Relaxed point defects in IrN2 (P21/c)

Each is one defect in a periodic cell, named by the atoms that it adds and removes. Nearby atoms may have rearranged, and its site needn't be the most stable one. Unless it was free, the lattice is the bulk crystal's, which may come from another functional.

One interstitial Pd atom (Ir24N48Pd), relaxed in r2SCAN with the lattice free:
73
Lattice="-6.5194 -4.9548 4.7195 -6.4768 4.8661 4.6845 11.2069 0.1141 -18.7679" pbc="T T T"
N 9.463 0.578 -16.978
Ir 8.683 0.084 -15.251
N 6.054 -1.946 -13.304
N 3.466 -0.405 -13.138
Ir 5.487 0.084 -13.017
N 3.74 4.469 -12.85
Ir 3.199 -2.382 -12.739
Ir 3.159 2.493 -12.71
N 5.186 -2.858 -12.646
N 5.166 2.057 -12.647
N 2.57 0.473 -12.477
N 5.233 -0.373 -10.979
N 2.705 -1.947 -10.782
N 2.672 2.964 -10.801
Ir 2.349 0.028 -10.415
N 4.348 0.531 -10.314
N 1.759 -2.842 -10.162
N 1.794 2.057 -10.141
N -0.436 -2.007 -8.608
N 1.932 -0.445 -8.46
Ir 3.931 0.057 -8.359
Ir -0.902 0.02 -8.333
Ir 1.541 -2.433 -8.103
Ir 1.571 2.5 -8.116
N 0.982 -4.455 -7.833
N 1.047 0.458 -7.795
N -1.222 -0.414 -6.221
N 1.114 -1.972 -6.127
N 1.094 2.944 -6.129
Ir -1.78 -2.436 -5.952
Ir -1.768 2.452 -5.974
Ir 0.792 0.001 -5.757
N 2.814 0.49 -5.636
N -2.157 0.446 -5.536
N 0.226 2.032 -5.47
N 0.196 -2.863 -5.447
N -1.998 -2.027 -3.892
N -1.991 2.895 -3.949
N 0.42 -0.501 -3.84
N -4.56 -0.449 -3.835
Ir -2.403 0.002 -3.523
Ir -0.021 -2.457 -3.385
Ir 0.012 2.474 -3.43
N -2.945 -2.922 -3.273
N -2.869 1.988 -3.289
N -0.417 0.455 -3.245
N -3.183 -0.493 -1.796
N -2.767 4.479 -1.613
Ir -3.356 2.459 -1.38
Ir -3.438 -2.487 -1.316
Ir -0.553 0.087 -1.346
N -3.937 0.483 -1.24
Ir -5.814 -0.023 -1.037
N -1.27 2.103 -0.843
Pd -2.464 -0.014 -0.003
N -3.545 2.784 0.739
N -3.657 -2.131 0.837
N -6.25 -0.49 0.953
Ir -4.374 -0.115 1.34
N -4.522 -3.037 1.445
N -4.496 1.929 1.446
N -7.127 0.413 1.629
N -4.51 -0.483 3.238
N -6.908 2.909 3.232
N -6.924 -1.946 3.268
Ir -4.939 -2.502 3.424
Ir -4.906 2.429 3.379
Ir -7.325 -0.004 3.674
N -5.347 0.473 3.834
N -7.859 2.053 3.94
Ir -10.599 -0.113 5.724
N -10.796 -0.53 7.768
N -11.674 0.373 8.445
